Relaxed structures: P63mc BeO(10-10) on F-43m InP(100)

6 cells of BeO(10-10) on 4 of InP(100), with [1-210] along [01-1]; the film is strained by +3.2% and −4.7% in the plane and +0.2% along its normal. The learned potential PET-MAD placed the film on the substrate, for up to three pairs of terminations. DFT then relaxed up to 6 Å on each side of the interface, with the rest of the substrate held and the rest of the film rigid, and the same atoms of each slab alone.

The strained slab of P63mc BeO(10-10) alone (84 Be and 84 O atoms), relaxed in r2SCAN+rVV10:
168
Lattice="0 8.3241 0 -8.3241 0 0 0 0 28" pbc="T T F"
O -4.328 0.053 6.65
O -0.166 0.053 6.65
O -4.328 2.828 6.65
O -0.166 2.828 6.65
O -4.328 5.603 6.65
O -0.166 5.603 6.65
Be -5.801 0.053 6.874
Be -1.639 0.053 6.874
Be -5.801 2.828 6.874
Be -1.639 2.828 6.874
Be -5.801 5.603 6.873
Be -1.639 5.603 6.874
Be -8.012 1.441 7.284
Be -3.85 1.441 7.284
Be -8.012 4.216 7.284
Be -3.85 4.215 7.284
Be -8.012 6.99 7.284
Be -3.85 6.99 7.284
O -6.397 1.441 7.362
O -2.235 1.441 7.362
O -6.397 4.216 7.362
O -2.235 4.216 7.362
O -6.397 6.99 7.362
O -2.235 6.99 7.362
Be -5.912 1.441 8.985
O -4.317 1.441 8.962
Be -1.75 1.441 8.985
O -0.155 1.441 8.962
Be -5.912 4.215 8.985
O -4.317 4.215 8.962
Be -1.75 4.216 8.985
O -0.155 4.215 8.962
Be -5.912 6.99 8.985
O -4.317 6.99 8.963
Be -1.75 6.99 8.985
O -0.155 6.99 8.963
Be -8.012 0.054 9.707
O -6.398 0.053 9.708
Be -3.85 0.054 9.707
O -2.236 0.053 9.708
Be -8.013 2.828 9.707
O -6.398 2.828 9.708
Be -3.851 2.828 9.707
O -2.236 2.828 9.708
Be -8.013 5.603 9.707
O -6.398 5.603 9.708
Be -3.851 5.603 9.707
O -2.236 5.603 9.708
Be -5.921 0.053 11.277
O -4.315 0.053 11.289
Be -1.759 0.053 11.277
O -0.153 0.053 11.289
Be -5.921 2.828 11.277
O -4.315 2.828 11.289
Be -1.759 2.828 11.277
O -0.153 2.828 11.289
Be -5.921 5.603 11.277
O -4.315 5.603 11.289
Be -1.759 5.603 11.277
O -0.153 5.603 11.289
O -6.397 1.441 12.043
O -2.235 1.441 12.043
O -6.397 4.215 12.043
O -2.235 4.215 12.043
O -6.397 6.99 12.043
O -2.235 6.99 12.043
Be -8.002 1.441 12.054
Be -3.84 1.441 12.054
Be -8.002 4.216 12.054
Be -3.84 4.216 12.054
Be -8.002 6.99 12.054
Be -3.84 6.99 12.054
Be -5.921 1.441 13.61
O -4.315 1.441 13.622
Be -1.759 1.441 13.61
O -0.153 1.441 13.622
Be -5.921 4.215 13.61
O -4.315 4.215 13.622
Be -1.759 4.215 13.61
O -0.153 4.215 13.622
Be -5.921 6.99 13.61
O -4.315 6.99 13.622
Be -1.759 6.99 13.61
O -0.153 6.99 13.622
Be -8.002 0.054 14.387
O -6.397 0.053 14.376
Be -3.84 0.054 14.387
O -2.235 0.053 14.376
Be -8.002 2.828 14.387
O -6.397 2.828 14.376
Be -3.84 2.828 14.387
O -2.235 2.828 14.376
Be -8.002 5.603 14.387
O -6.397 5.603 14.376
Be -3.84 5.603 14.387
O -2.235 5.603 14.376
Be -5.921 0.053 15.944
Be -1.759 0.053 15.944
Be -5.921 2.828 15.944
Be -1.759 2.828 15.944
Be -5.921 5.603 15.944
Be -1.759 5.603 15.944
O -4.315 0.053 15.955
O -0.153 0.053 15.955
O -4.315 2.828 15.955
O -0.153 2.828 15.955
O -4.315 5.603 15.955
O -0.153 5.603 15.955
Be -8.002 1.441 16.72
O -6.397 1.441 16.709
Be -3.84 1.441 16.72
O -2.235 1.441 16.709
Be -8.002 4.216 16.72
O -6.397 4.215 16.709
Be -3.84 4.216 16.72
O -2.235 4.215 16.709
Be -8.002 6.99 16.72
O -6.397 6.99 16.709
Be -3.84 6.99 16.72
O -2.235 6.99 16.709
Be -5.931 1.441 18.285
O -4.32 1.441 18.286
Be -1.769 1.441 18.285
O -0.158 1.441 18.286
Be -5.931 4.215 18.285
O -4.32 4.215 18.286
Be -1.769 4.215 18.285
O -0.158 4.215 18.286
Be -5.931 6.99 18.285
O -4.32 6.99 18.286
Be -1.769 6.99 18.285
O -0.158 6.99 18.286
Be -7.994 0.053 19.004
O -6.4 0.054 19.029
Be -3.832 0.053 19.004
O -2.238 0.054 19.029
Be -7.994 2.828 19.004
O -6.4 2.829 19.029
Be -3.832 2.828 19.004
O -2.238 2.829 19.029
Be -7.994 5.603 19.004
O -6.4 5.603 19.029
Be -3.832 5.603 19.004
O -2.238 5.603 19.029
O -4.319 0.054 20.623
O -0.157 0.054 20.623
O -4.319 2.829 20.623
O -0.157 2.829 20.623
O -4.319 5.604 20.623
O -0.157 5.604 20.623
Be -5.934 0.055 20.696
Be -1.772 0.055 20.696
Be -5.934 2.829 20.696
Be -1.772 2.829 20.696
Be -5.934 5.604 20.696
Be -1.772 5.604 20.696
Be -7.886 1.442 21.107
Be -3.724 1.442 21.107
Be -7.886 4.216 21.107
Be -3.724 4.216 21.107
Be -7.886 6.991 21.107
Be -3.724 6.991 21.107
O -6.41 1.442 21.336
O -2.248 1.442 21.336
O -6.41 4.217 21.336
O -2.248 4.217 21.336
O -6.41 6.992 21.336
O -2.248 6.992 21.336

The interface (84 Be, 32 In, 84 O and 32 P atoms), relaxed in r2SCAN+rVV10:
232
Lattice="0 8.3241 0 -8.3241 0 0 0 0 53.76" pbc="T T F"
P -4.158 2.026 6.832
P -8.32 6.188 6.832
In -5.768 2.087 8.655
In -2.56 2.091 8.665
In -1.606 6.25 8.655
In -6.722 6.253 8.665
P -6.248 0.008 10.066
P -2.081 0.005 10.063
P -6.243 4.167 10.063
P -2.086 4.17 10.066
In -0.003 0.025 11.561
In -0.002 4.137 11.557
In -4.165 4.187 11.561
In -4.164 8.3 11.557
P -4.162 2.081 13.026
P 0 2.081 13.026
P -4.162 6.243 13.026
P 0 6.243 13.026
In -6.243 2.081 14.497
In -2.081 2.081 14.497
In -6.243 6.243 14.497
In -2.081 6.243 14.497
P -6.243 0 15.969
P -2.081 0 15.969
P -6.243 4.162 15.969
P -2.081 4.162 15.969
In -4.162 0 17.44
In 0 0 17.44
In -4.162 4.162 17.44
In 0 4.162 17.44
P -4.162 2.081 18.912
P 0 2.081 18.912
P -4.162 6.243 18.912
P 0 6.243 18.912
In -6.243 2.081 20.383
In -2.081 2.081 20.383
In -6.243 6.243 20.383
In -2.081 6.243 20.383
P -6.243 0 21.855
P -2.081 0 21.855
P -6.243 4.162 21.855
P -2.081 4.162 21.855
In -4.162 0 23.326
In 0 0 23.326
In -4.162 4.162 23.326
In 0 4.162 23.326
P -4.162 2.081 24.798
P 0 2.081 24.798
P -4.162 6.243 24.798
P 0 6.243 24.798
In -6.221 6.273 26.203
In -6.239 2.098 26.262
In -2.107 2.116 26.33
In -2.084 6.192 26.312
P -6.147 4.238 27.647
P -6.127 8.282 27.72
P -2.112 8.29 27.845
P -2.426 4.182 27.884
In -0.103 3.98 28.661
In -8.249 0.422 28.997
In -4.199 0.113 29.488
In -4.782 3.181 29.722
P -7.332 2.387 30.205
P -4.209 5.776 30.625
O -5.234 5.829 32.166
Be -2.614 5.793 32.22
O -5.269 0.268 32.305
O -1.079 0.253 32.294
Be -6.813 2.976 32.306
O -5.242 3.033 32.315
O -1.073 5.8 32.261
O -1.108 3.029 32.365
Be -6.765 0.283 32.504
Be -2.559 0.258 32.514
Be -2.576 3.03 32.547
Be -6.789 5.798 32.46
Be -0.618 4.43 32.938
Be -0.63 7.171 32.931
Be -4.777 1.647 32.975
O -3.165 1.634 33.031
Be -0.605 1.643 32.968
Be -4.748 4.345 33.031
O -7.299 4.423 32.982
O -3.163 4.415 33.048
O -7.308 7.179 32.983
O -3.154 7.205 33.027
Be -4.741 7.273 33.005
O -7.319 1.63 33.095
O -5.226 1.644 34.623
Be -2.668 1.638 34.647
O -1.078 1.634 34.631
Be -6.83 1.651 34.641
Be -6.848 4.405 34.608
O -5.242 4.431 34.596
Be -2.651 4.438 34.62
O -1.058 4.427 34.617
Be -6.844 7.189 34.632
O -5.24 7.182 34.587
Be -2.655 7.175 34.612
O -1.06 7.188 34.603
O -7.308 0.246 35.365
O -3.153 0.245 35.362
Be -4.76 0.259 35.369
Be -0.601 0.251 35.362
O -7.311 3.035 35.366
Be -4.759 3.028 35.37
O -3.151 3.037 35.361
Be -0.604 3.031 35.36
O -7.308 5.803 35.352
Be -4.759 5.806 35.367
O -3.153 5.808 35.364
Be -0.6 5.805 35.36
Be -6.836 0.255 36.93
O -5.23 0.255 36.941
Be -2.674 0.255 36.93
O -1.068 0.255 36.941
Be -6.836 3.029 36.93
O -5.23 3.029 36.941
Be -2.674 3.029 36.93
O -1.068 3.029 36.941
Be -6.836 5.804 36.93
O -5.23 5.804 36.941
Be -2.674 5.804 36.93
O -1.068 5.804 36.941
O -7.312 1.642 37.695
Be -4.756 1.642 37.706
O -3.15 1.642 37.695
Be -0.594 1.642 37.706
O -7.312 4.417 37.695
Be -4.756 4.417 37.706
O -3.15 4.417 37.695
Be -0.594 4.417 37.706
O -7.312 7.191 37.695
Be -4.756 7.192 37.706
O -3.15 7.191 37.695
Be -0.594 7.192 37.706
Be -6.836 1.642 39.263
O -5.23 1.642 39.274
Be -2.674 1.642 39.263
O -1.068 1.642 39.274
Be -6.836 4.417 39.263
O -5.23 4.417 39.274
Be -2.674 4.417 39.263
O -1.068 4.417 39.274
Be -6.836 7.191 39.263
O -5.23 7.191 39.274
Be -2.674 7.191 39.263
O -1.068 7.191 39.274
O -7.312 0.255 40.028
Be -4.756 0.255 40.04
O -3.15 0.255 40.028
Be -0.594 0.255 40.04
O -7.312 3.029 40.028
Be -4.756 3.029 40.04
O -3.15 3.029 40.028
Be -0.594 3.029 40.04
O -7.312 5.804 40.028
Be -4.756 5.804 40.04
O -3.15 5.804 40.028
Be -0.594 5.804 40.04
Be -6.836 0.255 41.596
O -5.23 0.255 41.608
Be -2.674 0.255 41.596
O -1.068 0.255 41.608
Be -6.836 3.029 41.596
O -5.23 3.029 41.608
Be -2.674 3.029 41.596
O -1.068 3.029 41.608
Be -6.836 5.804 41.596
O -5.23 5.804 41.608
Be -2.674 5.804 41.596
O -1.068 5.804 41.608
O -7.312 1.642 42.361
Be -4.756 1.642 42.373
O -3.15 1.642 42.361
Be -0.594 1.642 42.373
O -7.312 4.417 42.361
Be -4.756 4.417 42.373
O -3.15 4.417 42.361
Be -0.594 4.417 42.373
O -7.312 7.191 42.361
Be -4.756 7.192 42.373
O -3.15 7.191 42.361
Be -0.594 7.192 42.373
Be -6.846 1.642 43.938
O -5.235 1.642 43.938
Be -2.684 1.642 43.938
O -1.073 1.642 43.938
Be -6.846 4.417 43.938
O -5.235 4.417 43.938
Be -2.684 4.417 43.938
O -1.073 4.417 43.938
Be -6.846 7.191 43.938
O -5.235 7.191 43.938
Be -2.684 7.191 43.938
O -1.073 7.191 43.938
O -7.315 0.255 44.682
Be -4.747 0.255 44.656
O -3.153 0.255 44.682
Be -0.585 0.255 44.656
O -7.315 3.03 44.682
Be -4.747 3.029 44.656
O -3.153 3.03 44.682
Be -0.585 3.029 44.656
O -7.315 5.805 44.682
Be -4.747 5.804 44.656
O -3.153 5.805 44.682
Be -0.585 5.804 44.656
Be -6.849 0.256 46.349
O -5.234 0.256 46.275
Be -2.687 0.256 46.349
O -1.072 0.256 46.275
Be -6.849 3.03 46.349
O -5.234 3.03 46.275
Be -2.687 3.03 46.349
O -1.072 3.03 46.275
Be -6.849 5.805 46.349
O -5.234 5.805 46.275
Be -2.687 5.805 46.349
O -1.072 5.805 46.275
Be -4.639 1.643 46.76
Be -0.477 1.643 46.76
Be -4.639 4.418 46.76
Be -0.477 4.418 46.76
Be -4.639 7.192 46.76
Be -0.477 7.192 46.76
O -7.325 1.643 46.989
O -3.163 1.643 46.989
O -7.325 4.418 46.989
O -3.163 4.418 46.989
O -7.325 7.193 46.989
O -3.163 7.193 46.989
